Relaxed structures: amorphous Zn75W14Si11 oxide

A learned potential made each cell by melting and quenching, and DFT then relaxed it at 0 K.

A cell of the glass, with its volume free (O60Si5W6Zn32), relaxed in r2SCAN+rVV10:
103
Lattice="10.8566 0 0 0 10.8566 0 0 0 10.8566" pbc="T T T"
O 0.63 7.672 0.142
O 5.051 9.808 0.081
O 1.849 2.701 0.188
O 7.329 0.628 0.445
O 7.602 5.55 0.359
Zn 6.45 3.751 0.589
W 2.416 7.574 0.73
O 4.229 6.975 1.017
O 9.972 1.713 1.132
Zn 9.574 3.619 1.149
O 9.318 9.682 1.091
W 5.767 0.164 1.193
O 6.874 8.045 1.253
O 4.71 1.532 1.379
Zn 3.385 2.957 1.361
O 4.707 4.333 1.424
Zn 0.996 1.46 1.474
Zn 10.785 6.087 1.454
Si 7.679 6.642 1.542
O 2.568 8.939 1.837
O 7.741 3.205 1.916
O 1.872 6.183 1.951
O 9.196 7.115 1.975
Zn 8.62 1.574 2.529
Zn 4.766 5.851 2.582
O 10.44 4.517 2.817
O 6.787 6.062 2.828
W 9.401 9.15 2.782
O 6.11 10.435 2.85
O 1.563 0.681 3.04
Zn 6.247 8.278 3.125
O 2.624 2.961 3.16
O 0.18 8.828 3.329
Zn 2.227 4.893 3.443
O 9.19 0.005 3.514
Zn 7.237 4.287 3.522
Zn 2.128 9.745 3.527
O 8.073 8.448 3.905
Si 2.303 1.716 4.223
O 9.209 2.679 4.249
O 4.774 8.493 4.211
O 3.954 5.49 4.297
Zn 5.042 10.329 4.647
O 3.251 0.3 4.664
W 10.096 4.255 4.675
O 6.318 3.231 4.751
O 8.663 5.372 4.819
O 1.042 4.793 4.946
Zn 10.188 0.891 5.071
O 0.927 1.889 5.147
Zn 3.806 7.212 5.189
O 2.151 8.457 5.201
Zn 4.621 3.857 5.388
Zn 8.465 7.254 5.393
Zn 7.385 1.924 5.515
O 3.171 2.567 5.645
O 10.454 7.156 5.599
O 6.332 0.232 5.815
O 10.625 9.974 6.054
W 0.637 8.436 6.184
O 8.893 1.262 6.522
Zn 1.481 3.367 6.487
O 10.305 3.807 6.492
Zn 3.203 0.775 6.607
O 8.271 8.561 6.879
O 3.983 7.022 7.106
O 5.062 4.613 7.223
O 6.762 6.599 7.296
Si 5.851 0.432 7.376
Zn 8.775 10.403 7.378
O 5.397 2.002 7.48
O 4.482 10.392 7.551
Si 5.231 6.144 7.717
O 1.698 0.399 7.792
Zn 9.443 2.642 7.808
O 1 8.021 7.917
Si 7.749 7.647 8.119
Zn 6.478 3.528 8.196
O 7.059 0.161 8.383
O 2.085 3.19 8.412
Zn 2.686 7.088 8.57
Zn 4.029 2.809 8.703
O 8.214 3.717 8.753
O 9.068 6.965 8.807
O 10.683 1.967 9.15
O 9.528 9.968 9.212
W 1.568 1.332 9.339
O 5.127 6.353 9.311
O 6.896 8.407 9.261
Zn 3.795 10.086 9.356
Zn 10.437 8.274 9.521
O 3.445 1.129 9.631
Zn 8.854 5.242 9.658
O 5.372 3.562 9.861
Zn 7.669 10.016 9.94
Zn 1.259 4.307 10.014
O 2.455 5.825 10.042
O 2.999 8.45 9.967
Zn 4.23 5.104 10.518
O 1.12 0.119 10.621
Zn 9.925 0.404 10.589
Zn 5.586 7.766 10.602
O 10.419 4.834 10.784

A cell of the glass, with its volume free (O57Si4W6Zn31), relaxed in r2SCAN+rVV10:
98
Lattice="10.6355 0 0 0 10.6355 0 0 0 10.6355" pbc="T T T"
W 9.255 10.311 0.211
O 6.878 3.412 0.259
Zn 6.299 8.569 0.483
O 8.253 8.736 0.452
O 4.726 4.666 0.643
Zn 3.276 8.299 0.606
Zn 0.7 3.11 0.678
O 9.525 3.892 0.75
O 4.896 7.274 0.653
O 8.231 0.976 0.785
O 7.932 5.972 0.8
Zn 1.484 0.108 0.869
Zn 4.73 0.039 1.065
O 4.48 1.963 1.08
O 1.806 4.55 1.436
Si 9.119 5.241 1.64
Zn 6.017 5.788 1.593
O 1.882 7.443 1.649
O 10.389 9.751 1.628
O 3.013 9.964 1.652
Zn 7.927 2.68 1.805
O 1.222 1.767 1.98
O 10.343 6.233 1.994
O 5.936 9.651 2.163
W 1.7 5.907 2.546
Zn 10.258 8.266 2.769
Zn 4.302 2.701 2.956
O 8.585 4.556 3.032
O 3.327 5.864 3.246
O 5.735 3.937 3.268
O 7.814 1.635 3.391
O 6.251 6.564 3.379
Zn 2.672 9.343 3.457
Zn 6.531 0.209 3.568
Si 1.408 1.914 3.592
Zn 5.624 8.337 3.586
O 2.61 2.997 3.914
Zn 7.928 6.15 4.17
O 9.14 7.615 4.155
O 1.089 8.442 4.195
O 5.027 1.382 4.27
O 0.032 2.441 4.291
O 0.889 5.402 4.313
Zn 4.983 5.395 4.279
O 1.925 0.546 4.355
Zn 9.908 4.167 4.52
Zn 6.546 2.784 4.574
O 3.991 8.583 4.628
Zn 9.167 1.216 4.734
O 6.725 9.409 4.928
Zn 2.356 4.437 5.295
Zn 0.167 7.13 5.404
Zn 8.466 8.862 5.539
Zn 3.554 1.432 5.561
Zn 0.958 9.882 5.567
O 8.831 5.135 5.757
O 9.682 10.386 5.8
O 8.043 2.379 5.886
O 3.911 5.448 5.85
Zn 3.389 7.354 6.012
Zn 5.151 9.682 6.032
O 5.796 3.23 6.648
O 6.913 6.528 6.663
O 2.766 3.082 6.787
O 1.62 6.956 6.825
O 9.351 7.504 6.816
O 3.794 0.096 6.859
Si 8.496 6.132 7
O 6.742 0.324 7.218
O 4.799 8.068 7.307
W 7.042 2.093 7.415
Zn 4.435 4.388 7.417
O 0.717 1.516 7.491
O 1.028 9.347 7.463
Zn 10.165 10.623 7.778
Si 5.938 7.066 7.882
W 1.985 2.376 8.382
O 8.361 2.529 8.539
O 8.635 5.569 8.523
W 1.378 7.794 8.545
O 5.319 5.74 8.576
Zn 3.801 10.186 8.666
Zn 6.857 9.861 8.807
O 6.907 7.881 8.92
O 5.807 2.088 9
O 8.772 10.18 9
O 3.761 3.603 9.185
O 2.326 6.41 9.279
O 2.764 1.147 9.414
O 1.007 3.422 9.432
O 10.497 7.684 9.466
O 2.52 8.935 9.534
Zn 8.417 4.058 9.701
Zn 8.6 7.163 9.823
Zn 3.998 5.977 10.009
O 5.303 10.012 9.952
O 0.151 0.5 10.177
W 5.099 3.068 10.405

A cell of the glass, with its volume free (O60Si5W6Zn32), relaxed in r2SCAN+rVV10:
103
Lattice="10.922 0 0 0 10.922 0 0 0 10.922" pbc="T T T"
O 2.72 3.973 0.375
O 8.64 4.784 0.391
Zn 1.593 7.188 0.481
O 0.173 8.451 0.488
O 9.161 10.687 0.545
Zn 0.836 3.832 0.615
W 9.504 6.288 0.594
Si 7.561 0.11 0.67
Zn 7.064 3.464 0.699
O 10.462 2.461 1.078
O 0.209 5.664 1.119
O 5.203 3.223 1.281
O 5.43 6.133 1.302
Zn 3.874 4.901 1.636
O 3.83 9.979 1.591
Zn 10.467 9.745 1.718
O 2.851 6.718 1.83
Zn 4.287 8.017 1.75
O 8.784 7.189 1.96
O 0.803 0.344 2.08
O 7.142 0.122 2.232
Si 0.119 1.779 2.441
O 8.008 3.222 2.463
Zn 2.551 10.785 2.73
O 1.283 2.892 2.75
Zn 5.366 10.561 2.88
Zn 4.702 2.626 3.003
O 5.688 8.621 2.991
O 9.684 9.444 3.449
O 3.428 4.105 3.507
O 4.125 0.952 3.599
Zn 2.23 6.515 3.58
O 10.028 1.601 3.718
Zn 8.484 0.059 3.762
Zn 8.472 7.916 3.779
Si 1.958 3.639 4.058
W 7.546 3.049 4.157
O 5.922 3.823 4.247
O 1.149 5.004 4.364
O 4.219 6.882 4.446
Si 5.432 8 4.469
O 7.199 1.362 4.567
O 2.055 10.242 4.596
O 1.263 7.709 4.687
Zn 0.275 9.404 4.681
O 6.854 7.302 4.842
Zn 4.758 5.122 5.133
Zn 3.023 0.859 5.247
O 1.822 2.467 5.195
O 9.15 6.669 5.239
O 8.711 3.752 5.32
Zn 0.078 6.292 5.445
O 4.852 9.217 5.401
O 7.966 9.842 5.44
Zn 10.673 2.322 5.458
Zn 2.866 8.646 5.451
O 3.446 4.468 6.339
O 9.324 1.177 6.507
O 6.235 5.434 6.535
W 7.795 6.392 6.516
O 10.448 9.625 6.466
Zn 5.419 10.431 6.794
O 3.948 0.874 6.924
Zn 2.333 5.785 6.912
W 8.878 10.403 6.887
O 10.793 3.461 7.018
O 3.14 7.662 7.14
Zn 3.313 2.788 7.248
O 0.657 6.406 7.245
Zn 8.684 3.072 7.435
O 7.607 7.836 7.493
O 8.69 5.29 7.645
O 7.051 10.829 7.743
O 6.884 2.845 7.933
Zn 5.706 4.335 8.165
O 1.722 1.914 8.298
Si 0.395 2.83 8.429
O 5.114 9.09 8.371
Zn 10.474 5.561 8.466
Zn 3.007 0.484 8.646
O 9.089 9.788 8.712
W 3.62 8.105 8.843
O 4.016 3.658 8.88
O 4.909 6.437 8.874
Zn 6.392 1.352 8.986
O 9.963 2.126 8.963
Zn 7.113 9.118 9.045
O 2.616 9.576 9.225
O 0.701 4.159 9.397
Zn 2.669 4.872 9.539
O 2.41 6.796 9.664
O 4.548 0.961 9.815
O 9.851 6.862 9.793
Zn 10.231 8.863 9.797
O 6.355 4.741 10.129
O 7.377 7.398 10.387
W 5.877 6.454 10.49
Zn 9.509 1.539 10.632
Zn 4.173 2.707 10.625
O 4.577 8.06 10.664
O 6.627 10.053 10.72
O 7.455 1.608 10.837
Zn 4.675 10.232 10.825

A cell of the glass, with its volume free (O58Si4W6Zn32), relaxed in r2SCAN+rVV10:
100
Lattice="10.9394 0 0 0 10.9394 0 0 0 10.9394" pbc="T T T"
O 0.167 3.964 0.124
Zn 9.516 10.664 0.181
O 4.666 10.204 0.259
O 2.99 1.415 0.509
O 2.03 9.063 0.615
Zn 5.038 1.264 0.789
Zn 6.414 9.784 1.026
O 4.869 6.151 1.317
Zn 2.964 10.553 1.258
Zn 3.822 4.402 1.393
O 7.185 4.49 1.415
W 10.328 3.791 1.773
O 10.179 0.094 1.87
O 8.945 2.631 1.949
Zn 1.771 6.815 1.86
O 5.02 2.946 2.021
O 6.344 0.452 2.093
O 10.012 5.428 2.334
Zn 6.978 2.386 2.457
O 6.17 8.463 2.455
O 2.695 5.3 2.706
W 4.946 7.2 2.739
Zn 10.818 9.554 2.748
O 0.642 3.201 2.826
O 3.392 8.063 2.974
O 0.662 7.906 3.09
O 2.287 10.911 3.062
Zn 9.13 0.803 3.344
Zn 4.567 3.137 3.799
Zn 10.312 6.615 3.903
Zn 6.268 10.776 3.937
Zn 1.682 4.341 4.093
O 7.425 1.456 4.206
O 2.784 2.468 4.196
O 8.52 6.98 4.346
O 9.519 9.977 4.27
O 5.318 6.47 4.356
W 2.75 0.699 4.623
O 10.41 1.583 4.649
Zn 1.96 7.659 4.553
O 4.431 0.16 4.727
O 0.948 5.987 4.988
Zn 8.356 8.701 5.101
O 9.279 4.02 5.195
O 5.472 3.54 5.316
O 6.429 9.3 5.373
Zn 8.279 5.719 5.657
Zn 4.956 8.035 5.738
O 1.64 10.621 5.701
Zn 6.875 2.368 5.836
Zn 10.576 10.413 5.832
O 0.981 3.416 5.852
W 10.181 2.695 6.028
Zn 5.453 5.174 6.085
O 2.994 8.126 6.066
O 3.173 1.628 6.716
O 9.817 8.771 6.662
Zn 0.533 5.363 6.821
O 8.4 2.46 7.016
Zn 6.212 10.316 6.981
O 10.463 0.96 7.105
O 9.696 6.141 7.113
O 4.873 6.633 7.116
O 5.872 1.305 7.174
O 7.15 5.292 7.157
Zn 2.55 9.593 7.244
Zn 2.125 3.129 7.441
Si 4.359 1.139 7.721
Zn 3.029 6.718 7.664
O 10.498 3.655 7.839
Si 9.907 7.616 7.782
Zn 8.647 4.404 7.936
O 4.308 10.409 7.88
O 2.093 5.045 8.012
Zn 8.639 0.936 8.188
O 7.69 10.213 8.218
Zn 6.225 6.458 8.508
O 0.442 7.474 8.463
Zn 0.489 0.568 8.766
O 1.562 9.995 8.837
O 8.676 7.795 8.859
O 4.121 1.93 9.123
O 3.005 7.984 9.136
O 1.554 2.234 9.206
O 6.17 8.284 9.191
Si 7.645 8.984 9.297
Zn 10.395 2.905 9.627
Zn 4.433 9.196 9.602
O 9.778 1.088 9.763
O 5.883 5.052 9.807
O 8.589 4.039 9.868
Zn 1.661 5.098 9.945
W 1.255 8.443 10.044
Si 2.896 2.346 10.15
O 10.594 9.146 10.387
O 3.063 3.902 10.612
O 6.439 2.255 10.684
W 6.976 3.961 10.699
O 7.887 9.579 10.782
O 1.289 6.692 10.911

A cell of the glass, with its volume free (O60Si5W6Zn32), relaxed in r2SCAN+rVV10:
103
Lattice="10.8463 0 0 0 10.8463 0 0 0 10.8463" pbc="T T T"
O 6.446 5.211 0.021
O 3.29 0.305 0.101
O 10.765 1.502 0.066
O 2.706 8.627 0.29
O 7.69 1.836 0.396
Zn 3.262 2.255 0.361
O 9.232 6.534 0.412
O 8.047 9.935 0.546
W 6.675 0.198 0.56
W 4.771 5.333 0.834
O 4.963 3.297 0.882
O 5.286 9.672 0.91
Zn 1.506 4.598 1.151
Zn 10.024 9.885 1.332
O 9.64 3.533 1.404
O 5.185 7.033 1.385
W 2.973 9.928 1.533
O 1.941 2.752 1.763
O 3.277 5.075 1.945
O 1.272 10.291 1.915
W 9.771 6.575 2.087
O 6.165 0.824 2.183
Zn 0.637 1.421 2.234
Zn 8.694 2.089 2.282
O 0.475 5.702 2.265
O 10.031 8.299 2.54
O 9.717 0.486 2.561
Zn 5.917 2.778 2.606
O 3.57 0.493 2.732
Zn 5.504 8.586 2.675
O 5.86 4.887 2.828
O 3.564 8.702 2.891
O 8.493 6.031 3.195
Zn 2.87 3.697 3.251
O 7.117 9.158 3.341
O 7.49 2.274 3.75
O 4.428 2.686 3.865
Zn 7.063 0.151 3.983
Si 4.053 1.122 4.143
Zn 8.087 7.86 4.225
O 0.375 1.65 4.319
Zn 2.838 7.853 4.448
Zn 10.194 10.81 4.422
W 5.511 5.422 4.506
O 3.787 5.888 4.622
O 5.256 0.299 4.827
O 1.942 3.699 4.944
O 1.206 6.831 4.876
O 6.367 6.914 4.867
O 2.794 1.127 5.19
O 0.39 9.364 5.219
Si 1.529 2.163 5.315
O 8.503 10.668 5.376
Zn 7.675 2.896 5.481
O 9.379 7.288 5.526
Si 0.082 7.8 5.563
O 6.019 4.186 5.714
Zn 2.195 5.376 5.934
O 3.311 8.736 6.087
Zn 4.735 9.978 6.31
O 8.851 3.961 6.578
Zn 8.552 5.922 6.798
Zn 1.762 9.594 6.765
O 1.114 2.125 6.883
O 6.6 9.613 6.935
Si 7.869 10.668 6.88
O 7.278 1.385 7.017
O 0.531 7.751 7.154
Zn 10.59 3.424 7.268
O 0.849 5.077 7.548
O 3.541 5.43 7.491
O 4.067 0.392 7.716
Zn 5.405 4.843 7.679
O 6.844 6.121 7.695
Zn 6.365 7.967 7.906
Zn 5.484 1.575 8.05
Zn 8.043 2.924 8.147
O 8.904 10.289 8.075
Zn 2.35 1.276 8.225
Si 0.326 6.509 8.223
O 9.593 6.441 8.478
O 1.399 10.396 8.454
O 6.105 3.278 8.581
O 9.873 2.215 8.728
Zn 3.353 6.991 8.706
Zn 2.454 4.361 8.792
O 4.612 8.377 8.96
Zn 10.464 0.323 9.065
O 2.96 2.669 9.348
O 1.434 6.953 9.33
Zn 4.151 10.236 9.403
Zn 8.782 8.942 9.572
Zn 7.988 6.009 9.745
O 7.274 7.872 9.673
O 5.942 0.45 9.752
O 8.595 4.045 9.764
Zn 1.289 8.874 9.841
O 3.783 5.554 10.199
O 0.654 4.249 10.257
O 10.425 9.514 10.325
W 10.081 3.152 10.531
Zn 6.624 3.296 10.473
Zn 5.661 8.096 10.644

A cell of the glass, with its volume free (O60Si5W6Zn32), relaxed in r2SCAN+rVV10:
103
Lattice="10.6825 0 0 0 10.6825 0 0 0 10.6825" pbc="T T T"
Zn 8.62 8.855 0.08
Zn 2.739 0.801 0.318
Zn 10.299 0.959 0.342
O 6.391 2.502 0.356
O 0.579 4.072 0.363
O 10.527 9.684 0.54
O 9.122 7.052 0.735
Zn 4.301 8.696 0.704
Si 7.941 2.519 0.829
O 3.12 2.752 0.827
Si 1.333 9.074 0.922
O 6.032 6.239 1.026
Zn 4.996 3.597 1.118
O 5.34 10.397 1.316
O 2.755 5.407 1.377
Zn 7.822 5.835 1.647
O 8.228 1.138 1.746
O 8.359 3.849 1.691
O 0.97 7.693 1.688
O 2.194 10.185 1.829
O 0.377 1.725 1.971
O 7.922 9.238 2.033
Zn 9.694 8.048 2.439
W 6.779 10.621 2.357
Zn 2.015 2.707 2.5
O 4.408 8.02 2.507
Zn 10.052 3.368 2.557
Zn 4.156 6.053 2.603
Zn 1.34 6.133 2.798
O 5.165 4.363 2.881
O 6.245 1.597 3.166
O 0.941 4.187 3.206
Zn 10.41 0.585 3.324
Zn 3.131 9.23 3.358
O 7.511 6.513 3.517
O 10.099 6.521 3.69
Zn 6.08 7.86 3.652
O 3.206 1.92 3.848
O 10.129 9.436 3.778
Zn 4.903 2.822 4.022
O 6.406 9.79 3.966
O 2.828 5.908 4.054
Zn 7.737 2.306 4.213
O 9.598 2.083 4.275
O 7.884 4.236 4.522
Zn 6.015 5.275 4.534
O 1.8 8.329 4.518
W 8.949 5.685 4.848
O 3.707 10.301 4.892
Zn 1.814 4.524 4.961
Si 0.552 9.224 4.961
O 1.089 0.122 5.08
O 5.161 6.957 5.149
W 2.71 1.121 5.512
Zn 2.994 7.12 5.592
Zn 5.61 10.568 5.571
O 6.782 1.482 5.713
O 1.711 2.689 5.703
O 5.387 3.773 5.728
O 10.26 4.738 5.717
Zn 10.373 2.708 5.876
O 8.221 6.612 6.181
O 10.554 8.648 6.305
O 4.176 1.487 6.556
O 2.432 5.408 6.661
Zn 5.273 7.664 6.935
Zn 4.152 4.702 7.127
W 6.416 2.625 7.158
O 5.737 9.512 7.175
O 3.28 8.267 7.307
O 2.046 0.644 7.436
O 7.871 3.605 7.438
O 10.565 2.301 7.747
Zn 1.078 4.974 7.89
Si 10.152 8.853 7.872
O 5.201 6.083 8.001
Zn 8.507 6.354 8.075
Zn 3.942 9.887 8.121
O 5.075 3.288 8.228
O 8.622 8.399 8.214
O 10.267 10.447 8.157
Si 0.677 0.974 8.283
O 6.689 1.225 8.262
Zn 7.237 9.822 8.299
Zn 3.503 2.075 8.482
O 10.022 5.244 8.666
Zn 9.342 3.447 8.847
Zn 2.329 7.69 8.832
O 0.37 7.919 8.811
O 2.368 3.553 8.903
O 4.095 0.526 9.535
O 7.358 5.747 9.488
O 1.843 5.981 9.638
O 1.156 1.108 9.817
O 5.111 7.913 9.834
W 5.64 6.154 9.882
Zn 5.969 0.777 10.103
O 7.414 10.141 10.144
O 4.443 4.798 10.241
Zn 10.519 6.489 10.192
O 8.972 2.266 10.287
O 2.499 8.832 10.454
W 2.245 4.408 10.608
